Relaxed structures from a DFT study of As substituting for Si at the coincidence interface of B20 CoSi(001) with Ti-terminated TiN(111)

They can include metastable forms and reference structures, such as a clean host or a free molecule. Learned potentials proposed many of the starting structures, and made any amorphous part.

A periodic cell (AsCo72N45Si71Ti60), relaxed in r2SCAN with the first 54 atoms held:
249
Lattice="8.7644 0 0 -4.3822 13.1466 0 -0.7296 0.1152 23.0593" pbc="T T T"
N 1.45 0.997 18.618
N 7.294 0.954 18.637
N 2.917 3.534 18.581
N 0.014 3.611 18.566
N 5.823 3.569 18.634
N -1.472 6.168 18.585
N 1.44 6.208 18.599
N 4.365 6.162 18.616
N 4.38 0.949 18.683
N -2.945 8.817 18.679
N -0.006 8.824 18.674
N 2.901 8.774 18.662
N -1.475 11.44 18.699
N -4.361 11.509 18.673
N 1.457 11.472 18.734
Ti 2.895 5.268 19.647
Ti -1.435 2.768 19.661
Ti -1.472 7.897 19.737
Ti 2.973 10.552 19.706
Ti 0.004 0.122 19.779
Ti 2.877 0.099 19.753
Ti 4.371 2.693 19.843
Ti 1.453 2.789 19.82
Ti 5.835 5.296 19.815
Ti -0.015 5.352 19.8
Ti 4.337 7.865 19.83
Ti -2.953 10.542 19.849
Ti 1.444 7.903 19.906
Ti -0.01 10.596 19.942
Ti 1.472 13.241 19.915
Co -0.924 4.048 21.729
Co 3.558 4.154 21.725
Si 2.731 1.835 21.796
Si -1.687 6.347 21.818
Si 2.69 6.474 21.803
Si 6.923 1.785 21.872
Co -0.784 8.612 21.863
Co 3.519 8.699 21.856
Co -0.718 12.825 21.891
Co 3.406 12.785 21.879
Si -1.666 10.73 22
Si 2.469 10.727 22.034
Si 1.313 4.169 22.196
Si -3.056 12.839 22.184
Si 5.69 4.057 22.405
Si -3.041 8.518 22.393
Co 0.435 1.923 22.494
Co 0.453 6.366 22.608
Co 4.849 6.366 22.59
Si 1.326 8.508 22.609
Co 4.795 1.92 22.721
Co -3.926 10.729 22.677
Si 1.307 12.811 22.71
Co 0.402 10.696 22.89
Co -1.03 5.255 0.844
Co 3.336 5.262 0.803
Co 3.313 0.839 0.854
Co 7.765 0.879 0.943
Si -0.127 3.105 0.876
Si 4.192 3.127 0.887
Si -0.155 7.5 0.946
Si 4.251 7.52 0.93
Co -1.059 9.616 0.974
Co 3.355 9.653 1.014
Si 4.257 11.872 1.021
Si -0.191 11.888 1.052
Si 1.214 0.918 1.693
Si 1.217 5.29 1.666
Si 5.59 5.298 1.665
Si 5.578 0.928 1.777
Co 2.083 3.049 1.759
Co 6.483 3.059 1.779
Co -2.299 7.444 1.803
Co 2.098 7.441 1.808
Si -3.174 9.689 1.77
Si 1.209 9.674 1.862
Co -2.304 11.828 1.872
Co 2.095 11.834 1.905
Co -0.106 3.984 3.034
Co 4.268 3.988 3.03
Si 3.387 1.747 3.115
Si 7.789 1.754 3.135
Si -0.983 6.117 3.088
Si 3.409 6.121 3.088
Co -0.121 8.351 3.11
Co 4.276 8.364 3.104
Co -0.116 12.763 3.14
Co 4.284 12.767 3.134
Si -0.99 10.51 3.193
Si 3.415 10.521 3.207
Si 2.03 3.938 3.89
Si 6.413 3.938 3.902
Co 1.156 6.184 3.946
Co 1.167 1.791 3.996
Co 5.537 1.792 3.998
Co 5.536 6.174 3.961
Si -2.346 8.319 3.957
Si 2.04 8.32 3.964
Si -2.358 12.702 3.99
Si 2.031 12.705 4.008
Co -3.218 10.562 4.05
Co 1.156 10.563 4.058
Co -1.035 5.267 5.225
Co 3.344 5.26 5.231
Co 3.351 0.869 5.286
Co 7.743 0.88 5.293
Si -0.17 3.114 5.278
Si 4.22 3.114 5.28
Si -0.159 7.508 5.326
Si 4.237 7.513 5.315
Co -1.035 9.647 5.325
Co 3.353 9.647 5.324
Si -0.16 11.875 5.387
Si 4.23 11.884 5.388
Co 2.081 3.044 6.133
Si 1.185 5.339 6.05
Si 5.606 5.301 6.082
Si 1.2 0.914 6.164
Si 5.604 0.913 6.155
Co 6.477 3.05 6.153
Co -2.297 7.46 6.181
Co 2.074 7.473 6.178
Si -3.16 9.703 6.194
Si 1.215 9.706 6.197
Co -2.299 11.831 6.263
Co 2.095 11.834 6.254
Co -0.121 4.004 7.375
Co 4.298 3.98 7.385
Si 3.433 6.178 7.422
Si 3.416 1.701 7.493
Si -0.979 6.138 7.517
Co -0.1 8.376 7.484
Co 4.299 8.387 7.481
Co -0.073 12.742 7.515
Co 4.281 12.768 7.529
Si 7.787 1.749 7.599
Si -0.976 10.517 7.627
Si 3.417 10.532 7.622
As 1.972 3.909 8.245
Si 6.458 3.944 8.275
Co 1.132 6.214 8.322
Co 5.562 6.167 8.277
Si 2.044 8.325 8.345
Co 1.117 1.798 8.441
Co 5.583 1.794 8.355
Si -2.312 8.301 8.361
Co 1.173 10.562 8.45
Si -2.371 12.682 8.408
Si 2.077 12.712 8.421
Co -3.228 10.554 8.49
Co 3.33 5.235 9.46
Co 3.346 0.864 9.632
Si 4.258 3.109 9.683
Co -0.985 5.194 9.675
Si 4.261 7.424 9.742
Co 3.39 9.57 9.742
Co -0.983 9.565 9.767
Co 7.754 0.864 9.87
Si -0.109 7.418 9.969
Si -0.141 11.871 9.953
Si 4.246 11.759 10.164
Si -0.134 3.1 10.328
Si 5.402 5.213 10.319
Si 1.257 5.242 10.403
Si 5.48 1.001 10.491
Co 2.214 3.108 10.482
Co 6.339 3.157 10.486
Co -2.315 7.231 10.499
Co 2.157 7.34 10.488
Si 1.25 9.586 10.538
Si 1.284 0.945 10.565
Si -3.142 9.454 10.552
Co -2.274 11.773 10.632
Co 2.009 11.886 10.63
Ti 2.906 5.327 12.432
Ti 4.367 8.02 12.449
Ti 2.906 0.081 12.524
Ti 4.384 2.676 12.451
Ti -0.046 5.367 12.528
Ti -1.506 8.055 12.533
Ti -0.011 10.628 12.537
Ti -4.395 13.14 12.534
Ti 1.409 2.677 12.616
Ti 7.301 2.651 12.607
Ti 1.443 8.026 12.619
Ti 2.906 10.576 12.565
Ti 5.89 5.366 12.657
Ti -2.947 10.658 12.709
Ti 1.484 13.156 12.703
N 4.378 4.448 13.632
N 2.92 1.824 13.682
N 5.825 1.815 13.738
N -1.452 4.412 13.699
N 1.444 4.481 13.671
N -0.029 7.104 13.683
N 2.913 7.097 13.677
N 5.822 7.147 13.699
N -1.479 9.76 13.739
N -0.019 12.353 13.73
N -0.018 1.778 13.751
N 4.358 9.714 13.756
N 1.45 9.756 13.775
N 2.929 12.309 13.793
N -2.927 12.39 13.776
Ti 1.455 0.949 14.94
Ti 4.362 0.959 14.948
Ti -0.022 3.599 14.936
Ti 2.93 3.593 14.86
Ti 5.823 3.561 14.896
Ti -1.475 6.213 14.908
Ti 1.456 6.206 14.872
Ti 4.353 6.207 14.874
Ti -2.938 8.838 14.942
Ti -0.025 8.846 14.937
Ti 2.915 8.831 14.938
Ti 7.306 0.937 14.965
Ti 1.436 11.449 14.967
Ti -1.445 11.479 14.962
Ti 4.358 11.479 14.994
N -0.01 5.348 16.149
N 2.914 5.336 16.128
N 5.824 5.338 16.147
N 1.465 2.711 16.158
N 4.369 2.702 16.154
N 7.287 2.702 16.163
N -1.477 7.963 16.183
N 1.442 7.968 16.183
N 4.368 7.957 16.174
N -2.926 10.586 16.221
N -0.014 10.584 16.226
N 2.908 10.574 16.215
N -4.388 13.218 16.206
N -1.458 13.212 16.204
N 1.44 13.209 16.217
Ti 0.007 1.825 17.407
Ti 2.914 1.831 17.419
Ti 5.824 1.815 17.424
Ti 1.442 4.446 17.357
Ti 4.391 4.443 17.399
Ti -1.483 4.47 17.405
Ti -0.004 7.082 17.416
Ti 2.905 7.09 17.417
Ti 5.816 7.078 17.424
Ti -2.932 12.326 17.432
Ti -1.467 9.723 17.484
Ti 1.436 9.717 17.484
Ti 4.373 9.707 17.469
Ti 0.005 12.329 17.507
Ti 2.905 12.355 17.474

A periodic cell (AsCo72N45Si71Ti60), relaxed in r2SCAN with the first 54 atoms held:
249
Lattice="8.7644 0 0 -4.3822 13.1466 0 -0.7296 0.1152 23.0593" pbc="T T T"
N 1.45 0.997 18.618
N 7.294 0.954 18.637
N 2.917 3.534 18.581
N 0.014 3.611 18.566
N 5.823 3.569 18.634
N -1.472 6.168 18.585
N 1.44 6.208 18.599
N 4.365 6.162 18.616
N 4.38 0.949 18.683
N -2.945 8.817 18.679
N -0.006 8.824 18.674
N 2.901 8.774 18.662
N -1.475 11.44 18.699
N -4.361 11.509 18.673
N 1.457 11.472 18.734
Ti 2.895 5.268 19.647
Ti -1.435 2.768 19.661
Ti -1.472 7.897 19.737
Ti 2.973 10.552 19.706
Ti 0.004 0.122 19.779
Ti 2.877 0.099 19.753
Ti 4.371 2.693 19.843
Ti 1.453 2.789 19.82
Ti 5.835 5.296 19.815
Ti -0.015 5.352 19.8
Ti 4.337 7.865 19.83
Ti -2.953 10.542 19.849
Ti 1.444 7.903 19.906
Ti -0.01 10.596 19.942
Ti 1.472 13.241 19.915
Co -0.924 4.048 21.729
Co 3.558 4.154 21.725
Si 2.731 1.835 21.796
Si -1.687 6.347 21.818
Si 2.69 6.474 21.803
Si 6.923 1.785 21.872
Co -0.784 8.612 21.863
Co 3.519 8.699 21.856
Co -0.718 12.825 21.891
Co 3.406 12.785 21.879
Si -1.666 10.73 22
Si 2.469 10.727 22.034
Si 1.313 4.169 22.196
Si -3.056 12.839 22.184
Si 5.69 4.057 22.405
Si -3.041 8.518 22.393
Co 0.435 1.923 22.494
Co 0.453 6.366 22.608
Co 4.849 6.366 22.59
Si 1.326 8.508 22.609
Co 4.795 1.92 22.721
Co -3.926 10.729 22.677
Si 1.307 12.811 22.71
Co 0.402 10.696 22.89
Co -1.032 5.253 0.845
Co 3.332 5.26 0.804
Co 3.31 0.838 0.854
Co 7.761 0.878 0.944
Si -0.131 3.103 0.879
Si 4.188 3.125 0.889
Si -0.159 7.497 0.948
Si 4.248 7.516 0.932
Co -1.062 9.614 0.974
Co 3.351 9.65 1.014
Si 4.254 11.87 1.022
Si -0.195 11.887 1.052
Si 1.209 0.916 1.695
Si 1.212 5.286 1.671
Si 5.586 5.294 1.667
Si 5.573 0.926 1.779
Co 2.079 3.046 1.762
Co 6.48 3.057 1.782
Co -2.301 7.438 1.806
Co 2.093 7.434 1.811
Si -3.178 9.685 1.77
Si 1.204 9.669 1.863
Co -2.308 11.826 1.872
Co 2.091 11.831 1.905
Co -0.112 3.98 3.039
Co 4.264 3.983 3.031
Si 3.379 1.745 3.119
Si 7.782 1.752 3.141
Si -0.987 6.109 3.099
Si 3.401 6.114 3.092
Co -0.126 8.344 3.113
Co 4.27 8.358 3.104
Co -0.124 12.762 3.141
Co 4.276 12.764 3.134
Si -0.996 10.505 3.193
Si 3.407 10.516 3.207
Si 2.02 3.93 3.9
Si 6.407 3.933 3.908
Co 1.157 1.79 4
Co 5.53 1.79 4
Co 1.149 6.169 3.968
Co 5.531 6.167 3.964
Si -2.353 8.312 3.958
Si 2.032 8.31 3.966
Co -3.226 10.556 4.048
Si -2.366 12.701 3.989
Si 2.023 12.703 4.008
Co 1.148 10.559 4.058
Co 3.336 5.25 5.23
Co -1.036 5.25 5.244
Co 3.335 0.873 5.292
Co 7.733 0.877 5.298
Si -0.172 3.11 5.304
Si 4.206 3.108 5.283
Si -0.166 7.494 5.33
Si 4.224 7.5 5.318
Co -1.043 9.638 5.322
Co 3.343 9.64 5.322
Si -0.169 11.875 5.382
Si 4.219 11.879 5.385
Si 1.191 5.303 6.098
Si 5.594 5.294 6.083
Si 1.189 0.916 6.168
Si 5.589 0.913 6.156
Co 2.064 3.048 6.156
Co 6.466 3.046 6.162
Co -2.308 7.451 6.181
Co 2.065 7.464 6.174
Si -3.173 9.691 6.189
Si 1.204 9.698 6.193
Co -2.309 11.818 6.245
Co 2.083 11.829 6.254
Co -0.125 3.983 7.431
Co 4.275 3.981 7.387
Si 3.392 6.143 7.427
Si 3.382 1.737 7.512
Si -0.992 6.128 7.512
Co -0.114 8.369 7.481
Co 4.281 8.376 7.476
Co -0.092 12.748 7.506
Co 4.276 12.762 7.527
Si 7.78 1.744 7.601
Si -0.985 10.509 7.616
Si 3.403 10.521 7.619
Si 1.995 3.934 8.237
Si 6.432 3.944 8.274
Co 1.126 6.202 8.312
Co 5.536 6.164 8.278
Si 2.028 8.314 8.339
Co 1.117 1.829 8.446
Co 5.56 1.787 8.355
Si -2.329 8.293 8.356
Co 1.159 10.557 8.444
Si -2.365 12.66 8.367
Si 2.062 12.706 8.416
Co -3.243 10.545 8.486
Co 3.316 5.238 9.465
Co 3.327 0.847 9.627
Si 4.218 3.124 9.648
Co -1.029 5.229 9.665
Si 4.24 7.418 9.744
Co 3.365 9.547 9.742
Co -0.999 9.561 9.756
Co 7.729 0.856 9.857
Si -0.155 11.858 9.949
Si -0.127 7.419 9.954
Si -0.176 3.158 10.099
Si 4.214 11.692 10.159
Si 5.378 5.21 10.326
Si 1.243 5.225 10.354
Si 5.459 0.997 10.486
Co 2.184 3.142 10.461
Co 6.316 3.152 10.483
Co -2.333 7.234 10.501
Co 2.129 7.323 10.493
Si 1.228 9.578 10.537
As 1.281 0.98 10.634
Si -3.155 9.446 10.554
Co -2.287 11.742 10.624
Co 1.991 11.879 10.628
Ti 4.393 2.685 12.446
Ti 2.912 5.33 12.413
Ti 2.929 0.064 12.544
Ti -0.038 5.392 12.507
Ti 4.366 8.022 12.453
Ti -1.506 8.059 12.529
Ti -0.009 10.627 12.541
Ti -4.401 13.123 12.538
Ti 1.42 2.71 12.634
Ti 7.306 2.659 12.582
Ti 1.449 8.032 12.622
Ti 2.905 10.572 12.564
Ti 5.897 5.373 12.653
Ti -2.946 10.654 12.712
Ti 1.49 13.159 12.697
N 4.382 4.456 13.628
N -0.011 1.782 13.733
N 2.922 1.828 13.673
N 5.836 1.824 13.726
N -1.443 4.418 13.686
N 1.448 4.495 13.664
N -0.025 7.111 13.682
N 2.916 7.1 13.679
N 5.824 7.151 13.699
N -1.477 9.76 13.742
N -0.01 12.352 13.733
N 4.359 9.716 13.76
N 1.451 9.759 13.779
N 2.928 12.309 13.794
N -2.923 12.39 13.776
Ti 1.457 0.954 14.934
Ti 4.366 0.964 14.946
Ti -0.021 3.603 14.928
Ti 2.937 3.596 14.86
Ti 5.829 3.566 14.887
Ti -1.47 6.213 14.903
Ti 1.459 6.203 14.865
Ti 4.357 6.209 14.872
Ti -2.936 8.837 14.943
Ti -0.023 8.85 14.939
Ti 2.917 8.836 14.942
Ti 7.313 0.948 14.959
Ti -1.445 11.481 14.965
Ti 1.437 11.454 14.966
Ti 4.363 11.482 14.994
N 2.916 5.337 16.126
N 5.827 5.34 16.144
N -0.008 5.35 16.146
N 1.466 2.715 16.154
N 4.373 2.706 16.15
N 7.289 2.706 16.159
N -1.475 7.962 16.182
N 1.444 7.968 16.185
N 4.369 7.957 16.175
N -2.925 10.587 16.223
N -0.012 10.586 16.228
N 2.909 10.577 16.215
N -4.386 13.221 16.204
N -1.456 13.216 16.202
N 1.444 13.213 16.214
Ti 0.009 1.825 17.405
Ti 2.916 1.832 17.418
Ti 5.825 1.816 17.42
Ti 1.443 4.446 17.356
Ti 4.392 4.443 17.398
Ti -1.481 4.469 17.401
Ti -0.003 7.083 17.415
Ti 2.905 7.09 17.416
Ti 5.817 7.078 17.424
Ti -2.932 12.328 17.432
Ti -1.467 9.724 17.484
Ti 1.436 9.718 17.486
Ti 4.374 9.708 17.469
Ti 0.006 12.33 17.508
Ti 2.906 12.356 17.473

A periodic cell (AsCo72N45Si71Ti60), relaxed in r2SCAN with the first 54 atoms held:
249
Lattice="8.7644 0 0 -4.3822 13.1466 0 -0.7296 0.1152 23.0593" pbc="T T T"
N 1.45 0.997 18.618
N 7.294 0.954 18.637
N 2.917 3.534 18.581
N 0.014 3.611 18.566
N 5.823 3.569 18.634
N -1.472 6.168 18.585
N 1.44 6.208 18.599
N 4.365 6.162 18.616
N 4.38 0.949 18.683
N -2.945 8.817 18.679
N -0.006 8.824 18.674
N 2.901 8.774 18.662
N -1.475 11.44 18.699
N -4.361 11.509 18.673
N 1.457 11.472 18.734
Ti 2.895 5.268 19.647
Ti -1.435 2.768 19.661
Ti -1.472 7.897 19.737
Ti 2.973 10.552 19.706
Ti 0.004 0.122 19.779
Ti 2.877 0.099 19.753
Ti 4.371 2.693 19.843
Ti 1.453 2.789 19.82
Ti 5.835 5.296 19.815
Ti -0.015 5.352 19.8
Ti 4.337 7.865 19.83
Ti -2.953 10.542 19.849
Ti 1.444 7.903 19.906
Ti -0.01 10.596 19.942
Ti 1.472 13.241 19.915
Co -0.924 4.048 21.729
Co 3.558 4.154 21.725
Si 2.731 1.835 21.796
Si -1.687 6.347 21.818
Si 2.69 6.474 21.803
Si 6.923 1.785 21.872
Co -0.784 8.612 21.863
Co 3.519 8.699 21.856
Co -0.718 12.825 21.891
Co 3.406 12.785 21.879
Si -1.666 10.73 22
Si 2.469 10.727 22.034
Si 1.313 4.169 22.196
Si -3.056 12.839 22.184
Si 5.69 4.057 22.405
Si -3.041 8.518 22.393
Co 0.435 1.923 22.494
Co 0.453 6.366 22.608
Co 4.849 6.366 22.59
Si 1.326 8.508 22.609
Co 4.795 1.92 22.721
Co -3.926 10.729 22.677
Si 1.307 12.811 22.71
Co 0.402 10.696 22.89
Co -1.032 5.253 0.846
Co 3.333 5.26 0.804
Co 3.31 0.838 0.853
Co 7.761 0.878 0.943
Si -0.13 3.103 0.878
Si 4.189 3.126 0.888
Si -0.159 7.496 0.948
Si 4.248 7.516 0.933
Co -1.062 9.613 0.974
Co 3.351 9.649 1.014
Si 4.253 11.868 1.021
Si -0.196 11.885 1.051
Si 1.209 0.915 1.694
Si 1.213 5.287 1.671
Si 5.587 5.295 1.667
Si 5.573 0.925 1.777
Co 2.079 3.047 1.76
Co 6.481 3.058 1.78
Co -2.301 7.438 1.808
Co 2.092 7.434 1.812
Si -3.178 9.683 1.771
Si 1.203 9.668 1.863
Co -2.309 11.824 1.871
Co 2.09 11.829 1.904
Co -0.111 3.981 3.037
Co 4.265 3.985 3.029
Si 3.379 1.744 3.115
Si 7.782 1.751 3.137
Si -0.986 6.109 3.101
Si 3.402 6.114 3.094
Co -0.126 8.343 3.115
Co 4.27 8.357 3.106
Co -0.124 12.759 3.139
Co 4.276 12.762 3.132
Si -0.998 10.502 3.193
Si 3.406 10.513 3.207
Si 2.021 3.931 3.896
Si 6.41 3.933 3.907
Co 1.156 1.787 3.993
Co 5.53 1.789 3.995
Co 1.15 6.169 3.971
Co 5.533 6.167 3.967
Si -2.353 8.31 3.961
Si 2.031 8.307 3.969
Co -3.226 10.554 4.05
Si -2.367 12.698 3.988
Si 2.021 12.7 4.005
Co 1.146 10.556 4.058
Co -1.033 5.25 5.247
Co 3.337 5.25 5.232
Co 3.336 0.87 5.285
Co 7.731 0.874 5.29
Si -0.17 3.108 5.297
Si 4.21 3.107 5.277
Si -0.166 7.492 5.335
Si 4.225 7.498 5.321
Co -1.044 9.636 5.325
Co 3.341 9.637 5.323
Si -0.175 11.873 5.382
Si 4.217 11.878 5.382
Si 5.588 0.91 6.149
Co 2.069 3.042 6.137
Si 1.193 5.301 6.101
Si 5.598 5.294 6.086
Si 1.189 0.912 6.16
Co 6.468 3.044 6.156
Co -2.305 7.448 6.19
Co 2.064 7.46 6.183
Si -3.174 9.693 6.191
Si 1.2 9.697 6.194
Co 2.079 11.827 6.246
Co -2.313 11.823 6.254
Co -0.114 3.975 7.426
Co 4.281 3.975 7.383
Si 3.395 6.138 7.432
Si 3.382 1.731 7.505
Si -0.988 6.119 7.528
Co -0.119 8.369 7.491
Co 4.281 8.376 7.476
Co -0.097 12.75 7.504
Co 4.267 12.761 7.518
Si 7.777 1.737 7.588
Si -0.992 10.518 7.615
Si 3.402 10.526 7.613
Si 2.013 3.901 8.213
Co 5.566 1.781 8.346
Si 6.44 3.935 8.271
Co 1.132 6.193 8.333
Co 5.535 6.157 8.284
Si 2.032 8.326 8.332
Co 1.117 1.813 8.426
Si -2.335 8.297 8.36
Co 1.155 10.561 8.438
Si -2.39 12.681 8.396
Si 2.054 12.701 8.407
Co -3.247 10.554 8.482
Co 3.316 5.221 9.466
Co 3.326 0.853 9.623
Si 4.224 3.107 9.641
Co -1.024 5.186 9.672
Si 4.251 7.427 9.745
Co 3.375 9.572 9.733
Co 7.726 0.831 9.848
Co -1.014 9.595 9.756
Si -0.146 7.482 9.899
Si -0.162 11.87 9.945
Si -0.165 3.018 10.092
Si 4.226 11.756 10.156
Si 5.389 5.197 10.329
Si 5.449 0.983 10.48
Co 2.196 3.065 10.451
Co 6.318 3.128 10.479
As 1.249 5.219 10.459
Co -2.327 7.236 10.498
Co 2.139 7.379 10.473
Si -3.166 9.461 10.55
Si 1.23 9.596 10.535
Si 1.264 0.93 10.557
Co -2.296 11.773 10.628
Co 1.987 11.877 10.625
Ti 4.392 2.687 12.441
Ti 2.922 5.336 12.445
Ti 2.911 0.085 12.513
Ti 4.369 8.025 12.454
Ti -1.505 8.059 12.529
Ti -0.011 10.634 12.54
Ti -4.393 13.137 12.534
Ti 1.417 2.668 12.606
Ti 7.313 2.658 12.576
Ti -0.044 5.386 12.56
Ti 1.449 8.039 12.623
Ti 2.907 10.579 12.562
Ti 5.898 5.376 12.657
Ti -2.944 10.659 12.709
Ti 1.488 13.163 12.697
N 4.386 4.453 13.634
N -0.016 1.781 13.739
N 2.924 1.831 13.673
N 5.835 1.826 13.721
N -1.447 4.416 13.695
N 1.452 4.482 13.668
N -0.025 7.114 13.688
N 2.916 7.104 13.684
N 5.825 7.155 13.702
N -1.476 9.763 13.739
N -0.016 12.36 13.725
N 4.36 9.719 13.758
N 1.451 9.764 13.776
N 2.93 12.312 13.79
N -2.923 12.392 13.773
Ti 1.457 0.953 14.932
Ti 4.365 0.962 14.941
Ti -0.015 3.599 14.927
Ti 2.932 3.594 14.861
Ti 5.83 3.563 14.889
Ti -1.476 6.219 14.914
Ti 1.46 6.209 14.877
Ti 4.357 6.212 14.875
Ti -2.936 8.843 14.943
Ti 2.918 8.836 14.941
Ti -0.024 8.851 14.938
Ti 7.311 0.945 14.956
Ti -1.443 11.484 14.961
Ti 1.438 11.456 14.965
Ti 4.36 11.483 14.993
N 4.373 2.705 16.15
N -0.008 5.349 16.149
N 2.917 5.337 16.128
N 5.826 5.34 16.147
N 1.467 2.713 16.156
N 7.29 2.705 16.158
N -1.475 7.966 16.184
N 1.444 7.97 16.185
N 4.369 7.96 16.175
N -2.925 10.59 16.221
N -0.012 10.588 16.226
N 2.909 10.578 16.214
N -4.387 13.221 16.203
N -1.456 13.216 16.2
N 1.442 13.214 16.213
Ti 0.008 1.826 17.405
Ti 2.916 1.831 17.417
Ti 5.824 1.815 17.422
Ti 1.443 4.446 17.358
Ti 4.392 4.443 17.398
Ti -1.481 4.47 17.403
Ti -0.003 7.084 17.418
Ti 2.905 7.091 17.418
Ti 5.817 7.079 17.426
Ti -2.932 12.327 17.431
Ti -1.467 9.725 17.484
Ti 1.436 9.719 17.484
Ti 4.374 9.709 17.469
Ti 0.006 12.331 17.507
Ti 2.905 12.356 17.473
